Relaxed surfaces of Ag2SnBeTe4 (I-4)

Miller indices refer to the conventional cell with roughly a = 6.4 Å, c = 11.7 Å. A slab's termination, or an adsorbate's site, needn't be the most stable one. Unless it was free, the lattice is the bulk crystal's, which may come from another functional.

A (101) slab (6 Ag, 3 Be, 3 Sn and 12 Te atoms), relaxed in r2SCAN+rVV10 with the first 11 atoms held:
24
Lattice="6.3104 0 0 -3.1552 6.7648 0 0 0 30.3989" pbc="T T F"
Te 1.722 6.068 12.035
Ag 3.155 3.822 12.782
Te 1.446 1.703 13.285
Ag 0 6.468 14.177
Te -1.722 4.474 15.058
Sn 0 2.35 15.573
Te 4.864 0.097 16.332
Be 3.155 4.996 16.968
Te 1.722 3.125 17.617
Ag 3.155 0.878 18.364
Te -1.709 5.525 18.867
Te 0.983 4.506 7.436
Ag 3 6.002 8.144
Ag 2.855 3.17 8.927
Te 1.537 0.709 9.485
Sn 0.062 5.27 9.957
Te 4.875 3.047 10.734
Be 0.023 1.148 11.39
Ag 0.153 3.695 19.875
Te 4.724 1.595 20.499
Sn 3.149 6.133 21.195
Be 2.808 1.898 21.846
Te 1.685 3.976 22.138
Te 1.777 0.179 23.078

A (114) slab (10 Ag, 5 Be, 5 Sn and 20 Te atoms), relaxed in r2SCAN+rVV10 with the first 13 atoms held:
40
Lattice="8.9242 0 0 4.4621 10.7447 0 0 0 26.8358" pbc="T T F"
Sn 4.462 7.039 12.056
Ag 8.924 7.039 12.056
Te 4.267 9.813 12.17
Te 9.119 9.797 12.181
Te 2.241 2.582 13.071
Te 6.684 2.258 13.289
Ag 6.693 10.558 13.299
Be 11.155 10.558 13.299
Ag 4.462 3.333 14.541
Sn 8.924 3.333 14.541
Te 4.657 6.09 14.666
Te 8.729 6.106 14.655
Te 11.165 9.62 15.556
Te 8.739 5.49 7.704
Te 11 9.97 7.877
Te 6.762 9.212 8.318
Ag 10.458 7.429 8.599
Be 7.408 7.006 8.975
Te 9.07 3.153 9.291
Ag 4.29 9.837 9.412
Te 4.123 2.645 9.516
Sn 8.883 10.63 9.508
Ag 6.641 3.059 10.606
Be 2.14 3.504 10.731
Te 11.198 5.951 10.818
Te 6.68 5.908 10.911
Te 6.84 9.27 15.748
Be 6.714 6.799 15.853
Ag 11.119 6.798 15.994
Ag 4.594 10.411 16.68
Te 4.34 2.387 17.188
Te 9.152 2.357 17.217
Sn 9.006 10.315 17.198
Be 2.308 3.461 17.626
Ag 6.754 3.542 17.665
Te 6.402 6.162 18.157
Sn 3.934 7.824 18.163
Te 11.057 5.598 18.583
Ag 8.796 7.251 18.721
Te 9.896 9.548 19.623

A (114) slab (16 Ag, 8 Be, 8 Sn and 32 Te atoms), relaxed in r2SCAN+rVV10 with the first 12 atoms held:
64
Lattice="8.9242 0 0 4.4621 10.7447 0 0 0 34.2908" pbc="T T F"
Te 11.165 9.62 15.556
Be 6.693 6.852 15.784
Ag 11.155 6.852 15.784
Te 6.684 9.296 15.774
Ag 4.462 10.371 17.026
Sn 8.924 10.371 17.026
Te 4.267 2.4 17.14
Te 9.119 2.384 17.151
Te 6.703 5.914 18.041
Be 2.231 3.146 18.269
Ag 6.693 3.146 18.269
Te 11.146 5.59 18.259
Te 8.751 5.597 7.715
Te 10.997 10.044 7.887
Te 6.744 9.247 8.341
Ag 10.507 7.498 8.621
Be 7.406 7.056 9.024
Te 9.081 3.236 9.251
Ag 4.265 9.834 9.439
Te 4.148 2.671 9.498
Sn 8.873 10.654 9.528
Ag 6.665 3.123 10.6
Be 2.159 3.572 10.655
Te 11.318 6.009 10.8
Te 6.748 5.959 10.986
Ag 9.083 7 12.086
Sn 4.535 7.093 12.16
Te 9.107 9.754 12.182
Te 4.29 9.861 12.196
Te 2.204 2.626 12.959
Te 6.64 2.228 13.249
Be 11.125 10.539 13.278
Ag 6.734 10.617 13.299
Ag 4.409 3.307 14.486
Sn 8.905 3.297 14.482
Te 4.652 6.069 14.745
Te 8.741 6.074 14.714
Sn 4.46 6.633 19.525
Ag 8.919 6.616 19.526
Te 4.317 9.426 19.626
Te 9.127 9.388 19.622
Te 2.318 2.249 20.583
Be 11.173 10.172 20.641
Ag 6.726 10.238 20.743
Te 6.612 1.876 20.764
Sn 8.91 2.913 21.93
Te 8.769 5.682 22.139
Te 4.687 5.742 22.196
Ag 4.48 2.94 22.252
Te 11.128 9.186 22.899
Te 6.866 8.896 23.197
Be 6.767 6.428 23.357
Ag 11.123 6.381 23.46
Ag 4.55 9.998 24.027
Te 9.174 1.943 24.595
Sn 9.052 9.911 24.626
Te 4.391 1.97 24.866
Be 2.323 3.059 25.014
Ag 6.825 3.22 25.054
Sn 3.878 7.497 25.577
Te 6.399 5.802 25.653
Te 2.168 5.176 26.03
Ag 8.829 6.823 26.151
Te 10.048 9.083 27.013

A (112) slab (6 Ag, 3 Be, 3 Sn and 12 Te atoms), relaxed in r2SCAN+rVV10 with the first 8 atoms held:
24
Lattice="7.4644 0 0 0 8.9242 0 0 0 22.6904" pbc="T T F"
Te 0.932 2.221 10.777
Te 4.783 4.657 11.097
Te 0.699 6.703 11.09
Te 4.772 8.729 11.112
Ag 2.13 0 11.913
Ag 5.862 2.231 11.913
Sn 2.13 4.462 11.913
Be 5.862 6.693 11.913
Te 3.635 6.735 7.141
Te 3.403 2.306 7.449
Te 0.014 0.299 7.47
Te 0.069 4.37 7.554
Sn 4.8 0.035 8.316
Ag 4.909 4.537 8.289
Ag 1.134 6.799 8.334
Be 1.108 2.346 8.355
Te 5.742 6.588 14.32
Ag 6.741 4.08 14.521
Te 1.679 0.123 14.72
Te 5.288 1.864 14.674
Te 1.977 4.211 14.722
Ag 3.082 6.767 14.686
Be 2.983 2.051 14.833
Sn 6.621 8.671 16.086

A (110) slab (6 Ag, 3 Be, 3 Sn and 12 Te atoms), relaxed in r2SCAN+rVV10 with the first 8 atoms held:
24
Lattice="7.4644 0 0 -2.1296 7.1541 0 0 0 25.7599" pbc="T T F"
Te 0.014 2.761 11.662
Ag 0 0 11.857
Sn 2.667 3.577 11.857
Te 2.693 6.353 12.052
Be 3.732 0 14.088
Te 3.865 2.441 14.098
Ag -1.065 3.577 14.088
Te -0.699 6.331 14.079
Te 2.679 6.344 6.794
Te -0.163 2.837 7.513
Ag 2.28 3.98 8.04
Sn 6.8 0.235 8.328
Ag 1.988 7.045 9.425
Te 4.141 2.795 9.63
Be -1.016 3.687 9.631
Te -0.726 6.12 9.655
Te 2.723 6.222 16.032
Sn -0.021 0.072 16.307
Te 0.185 2.843 16.451
Ag 3 3.413 16.628
Ag 3.375 0.467 17.895
Be 5.992 3.754 17.925
Te -1.026 6.087 18.532
Te 4.184 2.803 18.989

A (233) slab (14 Ag, 7 Be, 7 Sn and 28 Te atoms), relaxed in r2SCAN+rVV10 with the first 19 atoms held:
56
Lattice="11.6344 0 0 4.444 12.7788 0 0 0 25.3175" pbc="T T F"
Be 2.395 0.411 10.806
Te 1.525 2.688 10.993
Sn 14.367 11.816 11.207
Te 8.973 1.617 11.638
Ag 10.261 10.442 11.607
Te 4.656 0.184 11.707
Ag 6.155 9.068 12.008
Te 5.369 11.72 12.093
Be 13.684 7.693 12.409
Te 12.814 9.97 12.595
Sn 9.578 6.319 12.81
Ag 5.472 4.945 13.21
Te 8.628 8.899 13.241
Te 4.311 7.466 13.309
Ag 1.366 3.571 13.611
Te 12.215 6.223 13.695
Be 8.895 2.197 14.012
Te 8.025 4.474 14.198
Sn 4.789 0.822 14.412
Te 9.605 2.43 7.274
Sn 7.782 10.271 7.484
Te 7.129 1.201 7.648
Ag 11.512 0.649 8.065
Be 12.053 11.794 8.301
Te 2.522 0.086 8.415
Te 14.352 11.144 8.503
Te 10.386 10.212 8.803
Sn 3.023 4.366 9.152
Te 6.504 8.328 9.311
Ag 3.849 8.734 9.268
Ag 11.076 7.73 9.565
Ag 10.689 2.855 9.781
Be 7.127 6.12 9.845
Te 9.476 5.578 10.116
Te 13.65 6.944 10.112
Ag 6.513 1.75 10.315
Te 5.619 4.418 10.491
Ag 5.127 12.305 14.806
Te 3.848 3.441 14.896
Te 11.064 2.063 15.113
Te 7.466 0.564 15.236
Ag 12.607 10.522 15.368
Be 8.477 9.528 15.585
Sn 4.434 8.44 15.915
Te 7.706 11.835 15.911
Ag 12.504 7.746 16.04
Sn 12.162 4.535 16.411
Te 15.082 10.9 16.528
Ag 7.741 5.642 16.737
Be 4.474 4.624 16.919
Ag 7.041 2.467 17.02
Te 6.947 8.312 17.013
Te 10.492 9.361 16.978
Te 3.016 6.526 17.41
Te 10.29 6.55 17.655
Te 6.084 4.347 18.552

A (101) slab (12 Ag, 6 Be, 6 Sn and 24 Te atoms), relaxed in r2SCAN+rVV10 with the first 22 atoms held:
48
Lattice="7.4644 0 0 -2.1296 11.4378 0 0 0 31.1458" pbc="T T F"
Te -0.025 1.593 12.035
Te 2.642 7.312 12.035
Ag 4.797 1.244 12.782
Ag 0 6.963 12.782
Te 3.6 3.688 13.285
Te -1.197 9.407 13.285
Ag 1.065 2.985 14.177
Ag 3.732 8.704 14.177
Te -0.014 5.388 15.058
Te 2.653 11.107 15.058
Sn 4.797 4.726 15.573
Sn 0 10.445 15.573
Te 0.699 1.27 16.332
Te 3.366 6.989 16.332
Be 5.862 0.747 16.968
Be 1.065 6.466 16.968
Te 4.772 2.837 17.617
Te -0.025 8.556 17.617
Ag 2.13 2.488 18.364
Ag 4.797 8.207 18.364
Te 0.932 4.932 18.867
Te 3.6 10.651 18.867
Te 1.703 8.166 7.534
Te 6.289 2.918 7.564
Ag 6.678 0.456 8.326
Ag -0.398 7.449 9.011
Ag 4.205 1.989 9.126
Te 2.638 4.268 9.389
Te 5.35 9.706 9.532
Sn 2.623 9.073 9.869
Sn 0.05 3.504 9.968
Te 1.27 11.398 10.745
Te 6.018 5.713 10.811
Be 3.668 5.228 11.342
Be -1.061 10.959 11.36
Ag 5.921 4.089 19.808
Ag 1.125 9.666 19.804
Te 2.28 0.787 20.55
Te 4.724 6.559 20.582
Sn 6.991 0.487 21.044
Sn 2.067 5.901 21.188
Be 3.306 2.43 21.891
Be 5.706 8.214 21.882
Te 5.651 2.645 22.171
Te 0.598 8.065 22.225
Ag 2.423 10.063 22.182
Te 2.123 4.022 23.156
Te 4.914 10.051 23.153

A (211) slab (8 Ag, 4 Be, 4 Sn and 16 Te atoms), relaxed in r2SCAN+rVV10 with the first 13 atoms held:
32
Lattice="7.4644 0 0 -0.5377 11.6219 0 0 0 24.8934" pbc="T T F"
Te 1.197 0.196 10.567
Ag 2.13 6.606 10.827
Te 6.952 7.42 10.954
Be 1.065 2.446 11.513
Te 6.228 3.203 11.838
Sn 6.927 9.909 12.2
Te 4.273 10.588 12.693
Ag 5.862 5.749 12.887
Te 3.327 6.802 13.314
Ag 4.797 1.59 13.573
Te 2.155 2.404 13.701
Be 3.194 9.052 14.26
Te 0.893 9.809 14.585
Te 5.499 8.962 7.312
Te 5.656 5.35 7.746
Te 4.507 0.971 7.981
Ag 0.722 5.52 8.569
Te 3.125 8.371 8.731
Ag 6.095 11.167 8.892
Be 5.394 7.348 9.048
Sn 4.912 3.23 9.372
Te 2.284 3.926 10.053
Ag 3.298 10.85 10.075
Sn 2.113 4.905 14.947
Te 6.94 5.664 15.523
Ag 1.163 0.711 15.584
Ag 6.361 8.365 15.756
Te 6.128 1.652 16.181
Be 5.508 3.915 16.255
Te 3.937 9.172 16.596
Sn 3.713 0.28 16.66
Te 3.505 4.603 17.267

A (103) slab (8 Ag, 4 Be, 4 Sn and 16 Te atoms), relaxed in r2SCAN+rVV10 with the first 12 atoms held:
32
Lattice="6.3104 0 0 -3.1552 11.1984 0 0 0 27.4226" pbc="T T F"
Ag 0 2.129 11.415
Te 4.602 4.308 11.638
Ag 0 6.395 12.258
Te -1.433 8.715 12.73
Be 0 10.661 13.101
Te 1.709 1.396 13.479
Sn 3.155 3.728 13.944
Te 1.433 5.827 14.557
Ag 3.155 7.994 14.787
Te 1.446 10.172 15.01
Ag 0 1.061 15.63
Te 4.878 3.381 16.102
Te 4.556 4.993 7.788
Te -1.845 9.587 8.126
Sn 5.385 2.351 8.378
Ag -0.497 7.274 8.644
Ag 2.821 0.329 9.282
Te 1.716 2.822 9.284
Be 3.119 4.799 9.686
Te 1.708 6.716 10.131
Sn 3.233 9.007 10.49
Te 1.509 11.092 11.247
Be 0.126 5.157 16.549
Te -1.347 7.238 16.835
Sn -0.014 9.671 17.31
Te 1.687 0.787 17.793
Ag 3.265 3.074 18.335
Ag 3.103 8.077 18.486
Te 1.053 4.63 18.758
Be 6.031 0.689 19.05
Te 1.6 9.911 19.631
Te -0.781 2.825 19.967

A (111) slab (10 Ag, 5 Be, 5 Sn and 20 Te atoms), relaxed in r2SCAN+rVV10 with the first 16 atoms held:
40
Lattice="8.9242 0 0 -4.4621 12.7725 0 0 0 24.5626" pbc="T T F"
Te -0.195 0.76 10.61
Te 4.657 0.753 10.628
Ag 2.231 2.024 11.091
Be 6.693 2.024 11.091
Te -2.221 9.746 11.381
Te 2.221 9.61 11.747
Ag 0 11.214 12.136
Sn 4.462 11.214 12.136
Te 0.195 6.36 12.718
Te 4.267 6.367 12.7
Ag -2.231 7.631 13.182
Be 2.231 7.631 13.182
Te 6.703 2.58 13.471
Te 2.221 2.444 13.837
Ag 0 4.048 14.227
Sn 4.462 4.048 14.227
Te 2.285 11.309 6.832
Te -2.178 10.913 7.48
Ag 4.374 11.931 8.419
Te -0.324 7.814 8.53
Sn 0.247 11.677 8.55
Te 4.391 7.909 8.676
Ag 2.047 9.405 8.918
Be -2.426 9.017 9.023
Te 2.212 4.073 9.235
Te 6.686 3.929 9.572
Ag 4.436 5.556 10.046
Sn 0.022 5.51 10.062
Ag 6.612 0.196 14.711
Be 2.38 0.251 14.688
Te -0.19 11.688 14.917
Te 4.693 11.938 14.863
Te 2.257 8.165 15.53
Ag 4.709 9.293 15.539
Te -1.992 7.893 15.964
Ag 2.267 5.62 16.593
Be 6.95 5.617 16.628
Te 4.8 4.491 16.911
Sn 0.137 9.558 16.903
Te -0.09 4.366 17.022

A (111) slab (10 Ag, 5 Be, 5 Sn and 20 Te atoms), relaxed in r2SCAN+rVV10 with the first 16 atoms held:
40
Lattice="8.9242 0 0 -4.4621 12.7725 0 0 0 24.5626" pbc="T T F"
Te -0.195 0.76 10.61
Te 4.657 0.753 10.628
Ag 2.231 2.024 11.091
Be 6.693 2.024 11.091
Te -2.221 9.746 11.381
Te 2.221 9.61 11.747
Ag 0 11.214 12.136
Sn 4.462 11.214 12.136
Te 0.195 6.36 12.718
Te 4.267 6.367 12.7
Ag -2.231 7.631 13.182
Be 2.231 7.631 13.182
Te 6.703 2.58 13.471
Te 2.221 2.444 13.837
Ag 0 4.048 14.227
Sn 4.462 4.048 14.227
Te 2.294 11.271 6.852
Te -2.176 10.877 7.497
Ag 4.384 11.918 8.428
Te -0.331 7.796 8.524
Te 4.393 7.855 8.588
Sn 0.253 11.633 8.579
Ag 2.06 9.363 8.929
Be -2.45 8.975 9.038
Te 2.208 4.066 9.223
Te 6.687 3.922 9.563
Ag 4.426 5.536 10.046
Sn 0.02 5.503 10.063
Be 2.372 0.249 14.691
Ag 6.594 0.195 14.707
Te -0.202 11.682 14.922
Te 4.682 11.949 14.864
Te 2.243 8.172 15.532
Ag 4.686 9.311 15.555
Te -2.015 7.904 15.964
Ag 2.276 5.634 16.596
Be 6.925 5.633 16.636
Te 4.793 4.489 16.915
Sn 0.118 9.554 16.915
Te -0.093 4.405 17.015

A (125) slab (12 Ag, 6 Be, 6 Sn and 24 Te atoms), relaxed in r2SCAN+rVV10 with the first 18 atoms held:
48
Lattice="11.6344 0 0 3.0777 11.2199 0 0 0 25.0608" pbc="T T F"
Te 7.091 4.292 10.559
Ag 11.973 9.131 10.851
Ag 11.289 1.511 11.307
Te 9.412 8.154 11.306
Te 8.668 0.628 11.38
Be 2.049 5.112 11.764
Te 11.43 4.192 11.983
Sn 4.444 8.713 12.22
Te 13.591 7.475 12.385
Ag 3.761 1.094 12.676
Te 1.2 0.117 13.131
Ag 6.155 4.694 13.133
Te 3.533 3.811 13.206
Be 8.55 8.295 13.589
Te 6.296 7.374 13.809
Sn 7.867 0.676 14.045
Te 8.457 10.657 14.21
Ag 10.261 4.276 14.502
Te 8.301 1.06 7.742
Te 10.182 5.682 7.713
Ag 10.231 2.966 7.989
Sn 3.365 2.623 8.071
Te 12.836 9.817 8.203
Te 0.803 1.489 8.74
Ag 12.35 7.022 8.822
Be 3.387 10.45 8.863
Te 2.709 5.136 9.424
Te 5.111 8.841 9.475
Ag 5.239 6.056 9.697
Be 7.244 1.829 9.863
Te 4.892 1.283 10.121
Ag 7.587 9.83 10.147
Sn 9.57 5.533 10.36
Te 7.706 3.314 14.935
Ag 12.494 7.935 14.961
Te 9.825 6.974 15.163
Be 0.317 0.16 15.421
Te 12.7 10.6 15.74
Sn 2.545 3.902 15.831
Te 11.776 2.55 16.101
Ag 4.923 7.449 16.334
Ag 6.952 11.053 16.444
Be 6.21 3.74 16.686
Te 2.371 6.484 16.78
Sn 7.831 7.985 17.06
Te 4.533 10.102 17.119
Te 4.352 2.447 17.402
Te 6.389 5.706 17.986

A (114) slab (10 Ag, 5 Be, 5 Sn and 20 Te atoms), relaxed in r2SCAN+rVV10 with the first 16 atoms held:
40
Lattice="8.9242 0 0 4.4621 10.7447 0 0 0 25.5826" pbc="T T F"
Te 2.241 2.582 10.7
Te 6.684 2.258 10.917
Ag 6.693 10.558 10.928
Be 11.155 10.558 10.928
Ag 4.462 3.333 12.17
Sn 8.924 3.333 12.17
Te 4.657 6.09 12.294
Te 8.729 6.106 12.284
Te 11.165 9.62 13.185
Be 6.693 6.852 13.413
Ag 11.155 6.852 13.413
Te 6.684 9.296 13.402
Ag 4.462 10.371 14.655
Sn 8.924 10.371 14.655
Te 4.267 2.4 14.769
Te 9.119 2.384 14.779
Te 9.192 3.276 6.957
Te 4.11 2.96 7.174
Sn 5.581 0.635 7.451
Ag 8.352 0.969 7.987
Te 6.772 6.209 8.154
Ag 6.681 3.439 8.285
Te 11.142 6.058 8.371
Be 2.088 3.606 8.498
Sn 4.533 6.902 9.609
Ag 8.914 7.097 9.67
Te 4.289 9.75 9.825
Te 9.122 9.905 9.751
Te 6.809 5.93 15.674
Ag 6.664 3.139 15.939
Te 2.485 5.559 15.855
Be 2.144 3.143 15.952
Ag 9.188 7.014 16.43
Te 4.64 9.177 17.19
Te 9.444 9.613 17.33
Sn 4.669 6.303 17.57
Be 11.716 10.547 17.56
Ag 6.914 10.683 17.686
Te 1.513 2.406 18.245
Te 7.627 2.003 18.327

A (123) slab (10 Ag, 5 Be, 5 Sn and 20 Te atoms), relaxed in r2SCAN+rVV10 with the first 15 atoms held:
40
Lattice="7.4644 0 0 -2.6674 13.856 0 0 0 25.5655" pbc="T T F"
Be 5.862 4.002 10.656
Te -0.524 6.18 10.919
Ag 2.13 1.847 11.232
Te 3.56 4.206 11.454
Ag 3.194 13.547 11.808
Te 6.952 2.242 11.955
Sn -0.538 11.392 12.384
Te 0.66 13.85 12.903
Be 3.194 9.237 12.96
Te 4.273 11.414 13.223
Ag -0.538 7.081 13.536
Te 0.893 9.44 13.758
Ag 3.194 4.926 14.112
Te 4.285 7.476 14.259
Sn 6.927 2.77 14.688
Sn 4.895 1.117 7.18
Te 2.666 5.543 7.398
Ag 1.051 3.469 7.931
Te 5.819 3.619 8.247
Te 2.267 1.092 8.52
Be -1.633 13.028 8.953
Te 3.507 13.163 9.06
Ag 2.137 10.936 9.578
Te -0.574 10.958 9.578
Sn 2.143 6.1 9.999
Ag -1.628 8.473 10.066
Te 3.187 8.651 10.588
Te 0.687 5.262 15.207
Be 3.026 0.341 15.295
Te 4.215 2.609 15.387
Ag 3.972 12.435 15.864
Te 0.806 0.865 16.169
Ag 0.446 10.284 16.391
Ag 4.489 4.708 16.933
Sn 4.248 8.4 16.908
Te 1.453 12.81 16.851
Be 0.231 6.57 17.123
Te -2.017 10.779 17.529
Te 1.65 8.262 17.958
Te 5.688 6.512 18.419

A (111) slab (10 Ag, 5 Be, 5 Sn and 20 Te atoms), relaxed in r2SCAN+rVV10 with the first 15 atoms held:
40
Lattice="8.9242 0 0 -4.4621 12.7725 0 0 0 24.2887" pbc="T T F"
Te 2.221 5.562 10.427
Ag 0 7.166 10.817
Sn 4.462 7.166 10.817
Te 0.195 2.312 11.399
Te 4.267 2.319 11.381
Be 2.231 3.583 11.863
Ag 6.693 3.583 11.863
Te 2.241 11.305 12.152
Te -2.241 11.168 12.518
Ag 0 0 12.908
Sn 4.462 0 12.908
Te -0.195 7.926 13.471
Te 4.657 7.919 13.489
Be -2.231 9.19 13.953
Ag 2.231 9.19 13.953
Te 4.744 3.607 6.95
Te -0.214 3.5 7.265
Te -2.135 12.579 7.968
Ag 2.353 4.106 8.079
Be 6.583 4.255 8.176
Te 2.202 12.553 8.283
Ag 4.421 1.48 8.664
Sn 0.065 1.208 8.816
Te 0.179 9.387 9.154
Te 4.16 9.422 9.206
Ag -2.24 10.514 9.794
Be 2.081 10.666 9.809
Te 6.728 5.695 10.088
Te 2.224 4.263 14.199
Ag 4.71 5.313 14.297
Te 6.993 3.969 14.66
Ag 2.329 1.824 15.324
Be 6.865 1.758 15.395
Sn 0.17 5.84 15.507
Te -0.045 0.55 15.707
Te 4.781 0.616 15.655
Ag 0.458 10.692 16.063
Te -2.033 9.451 16.35
Te 2.447 9.019 16.76
Sn 4.518 10.773 16.941

A (111) slab (10 Ag, 5 Be, 5 Sn and 20 Te atoms), relaxed in r2SCAN+rVV10 with the first 15 atoms held:
40
Lattice="8.9242 0 0 -4.4621 12.7725 0 0 0 24.2887" pbc="T T F"
Te 2.221 5.562 10.427
Ag 0 7.166 10.817
Sn 4.462 7.166 10.817
Te 0.195 2.312 11.399
Te 4.267 2.319 11.381
Be 2.231 3.583 11.863
Ag 6.693 3.583 11.863
Te 2.241 11.305 12.152
Te -2.241 11.168 12.518
Ag 0 0 12.908
Sn 4.462 0 12.908
Te -0.195 7.926 13.471
Te 4.657 7.919 13.489
Be -2.231 9.19 13.953
Ag 2.231 9.19 13.953
Te 4.687 3.673 6.977
Te -0.264 3.532 7.243
Te -2.167 12.653 7.954
Ag 2.279 4.172 8.052
Be 6.556 4.285 8.169
Te 2.183 12.564 8.287
Ag 4.43 1.517 8.664
Sn 0.038 1.242 8.801
Te 0.154 9.408 9.233
Te 4.172 9.416 9.204
Ag -2.267 10.587 9.786
Be 2.103 10.667 9.805
Te 6.728 5.697 10.098
Te 2.233 4.25 14.201
Ag 4.716 5.316 14.3
Te 6.992 3.957 14.659
Ag 2.302 1.793 15.31
Be 6.879 1.738 15.395
Sn 0.171 5.826 15.495
Te 4.777 0.61 15.649
Te -0.055 0.502 15.7
Ag 0.462 10.68 16.077
Te -2.029 9.443 16.341
Te 2.465 9.003 16.736
Sn 4.536 10.771 17.077

A (305) slab (14 Ag, 7 Be, 7 Sn and 28 Te atoms), relaxed in r2SCAN+rVV10 with the first 21 atoms held:
56
Lattice="6.3104 0 0 -3.1552 23.8985 0 0 0 25.2645" pbc="T T F"
Ag 0 21.98 10.761
Sn 0 17.65 11.156
Te -1.722 19.836 11.151
Te -1.446 15.282 11.368
Be 0 13.32 11.551
Te -1.433 11.349 11.744
Te 4.602 6.813 11.94
Ag 0 8.99 11.946
Ag 0 4.659 12.341
Sn 0 0.329 12.736
Te 4.588 2.515 12.731
Te 1.709 21.86 12.948
Be 3.155 19.898 13.131
Te 1.722 17.927 13.324
Te 1.446 13.39 13.52
Ag 3.155 15.567 13.526
Ag 3.155 11.237 13.921
Sn 3.155 6.907 14.316
Te 1.433 9.093 14.311
Te 1.709 4.539 14.528
Be 3.155 2.577 14.711
Te 4.103 10.751 6.979
Te 4.847 1.89 7.934
Te 4.464 6.515 7.987
Ag -0.141 11.958 8.021
Ag -0.507 8.952 8.168
Te 1.392 22.186 8.307
Te 1.157 17.64 8.678
Be 5.842 0.024 9.031
Sn 5.741 4.275 8.979
Ag 2.476 19.948 9.39
Sn 3.154 11.054 9.572
Te 1.496 13.307 9.565
Ag 2.856 15.857 9.685
Te 1.649 8.706 9.794
Be 3.111 6.797 9.979
Te 1.828 4.68 10.234
Ag 3.391 2.364 10.251
Te 1.47 0.261 10.392
Te 1.68 0.606 14.94
Te -1.727 20.074 15.132
Ag 0.267 22.324 15.255
Be -0.441 9.147 15.722
Ag 0.17 18.057 15.66
Te -1.56 15.789 15.773
Sn -0.036 13.416 15.884
Ag -0.56 4.707 16.029
Te 4.719 11.143 16.266
Ag 5.634 0.401 16.419
Te 4.725 7.25 16.559
Te 4.203 2.662 16.838
Sn 2.454 19.933 16.873
Be 2.799 15.631 17.077
Te 1.367 22.196 17.796
Te 1.79 13.679 17.899
Te 1.667 17.542 17.973

A (323) slab (14 Ag, 7 Be, 7 Sn and 28 Te atoms), relaxed in r2SCAN+rVV10 with the first 19 atoms held:
56
Lattice="11.6344 0 0 -4.444 12.7788 0 0 0 25.3348" pbc="T T F"
Ag 0.345 7.282 10.923
Te -2.899 10.937 11.154
Be 7.874 8.656 11.323
Te 4.569 12.695 11.643
Sn 3.768 10.03 11.724
Te 5.275 1.143 12.008
Te 0.936 2.568 12.09
Ag -0.338 11.405 12.125
Ag 0 0 12.525
Te 8.391 3.655 12.757
Be 7.529 1.374 12.926
Te 4.224 5.413 13.246
Sn 3.423 2.748 13.327
Te 0.486 6.64 13.611
Ag -0.683 4.123 13.727
Te 7.781 8.065 13.693
Ag 6.845 5.497 14.128
Te 3.602 9.152 14.359
Be 2.74 6.871 14.529
Te 6.757 12 6.988
Te -0.535 10.774 7.186
Te 6.991 0.431 7.854
Te 2.563 1.956 8.43
Ag -0.677 8.428 8.48
Be 1.265 11.471 8.631
Sn -2.625 12.067 8.572
Te 10.454 3.054 8.685
Ag 5.793 10.243 8.66
Te 6.003 4.494 8.766
Ag 9.546 0.403 8.936
Te 1.741 5.598 9.21
Ag 5.2 1.896 9.298
Be 1.091 3.377 9.778
Sn 8.442 4.401 10.06
Te -2.384 7.107 10.094
Te 5.552 8.317 10.442
Ag 4.19 5.687 10.473
Te 1.317 9.913 10.456
Te -0.647 10.899 14.906
Sn -1.382 8.197 14.966
Ag 2.006 11.168 15.141
Te 7.056 12.089 15.225
Te 7.565 0.815 15.298
Be -2.306 12.475 15.474
Ag 6.204 9.424 15.614
Te 3.061 1.876 15.989
Ag 5.7 2.561 16.134
Te -0.982 3.537 16.469
Ag 1.666 4.191 16.56
Te 6.879 4.878 16.951
Be 9.217 5.331 16.971
Te 2.605 6.688 16.976
Sn 9.833 0.81 17.093
Sn 5.328 7.178 17.213
Te -1.541 7.418 17.559
Te 6.107 9.398 18.385

A (323) slab (14 Ag, 7 Be, 7 Sn and 28 Te atoms), relaxed in r2SCAN+rVV10 with the first 19 atoms held:
56
Lattice="11.6344 0 0 -4.444 12.7788 0 0 0 25.3348" pbc="T T F"
Ag 0.345 7.282 10.923
Te -2.899 10.937 11.154
Be 7.874 8.656 11.323
Te 4.569 12.695 11.643
Sn 3.768 10.03 11.724
Te 5.275 1.143 12.008
Te 0.936 2.568 12.09
Ag -0.338 11.405 12.125
Ag 0 0 12.525
Te 8.391 3.655 12.757
Be 7.529 1.374 12.926
Te 4.224 5.413 13.246
Sn 3.423 2.748 13.327
Te 0.486 6.64 13.611
Ag -0.683 4.123 13.727
Te 7.781 8.065 13.693
Ag 6.845 5.497 14.128
Te 3.602 9.152 14.359
Be 2.74 6.871 14.529
Te 6.722 11.991 6.977
Te -0.601 10.747 7.155
Te 7.047 0.243 7.827
Te 2.621 1.929 8.455
Ag -0.822 8.446 8.479
Ag 5.793 10.199 8.632
Be 1.217 11.379 8.593
Sn -2.65 12.073 8.564
Te 10.537 3.016 8.731
Te 6.095 4.403 8.735
Ag 9.581 0.372 8.972
Ag 5.291 1.781 9.249
Te 1.843 5.6 9.318
Be 1.136 3.378 9.787
Sn 8.496 4.351 10.051
Te -2.367 7.07 10.16
Te 5.559 8.307 10.447
Ag 4.343 5.625 10.455
Te 1.301 9.886 10.474
Te -0.649 10.901 14.906
Sn -1.383 8.199 14.965
Ag 2.003 11.168 15.142
Te 7.061 12.093 15.225
Te 7.582 0.805 15.296
Be -2.3 12.483 15.479
Ag 6.211 9.425 15.612
Te 3.076 1.879 15.996
Ag 5.719 2.556 16.12
Te -0.971 3.533 16.47
Ag 1.676 4.192 16.554
Te 6.893 4.872 16.951
Be 9.231 5.328 16.972
Te 2.614 6.689 16.973
Sn 9.842 0.808 17.1
Sn 5.342 7.172 17.204
Te -1.529 7.416 17.56
Te 6.123 9.387 18.383
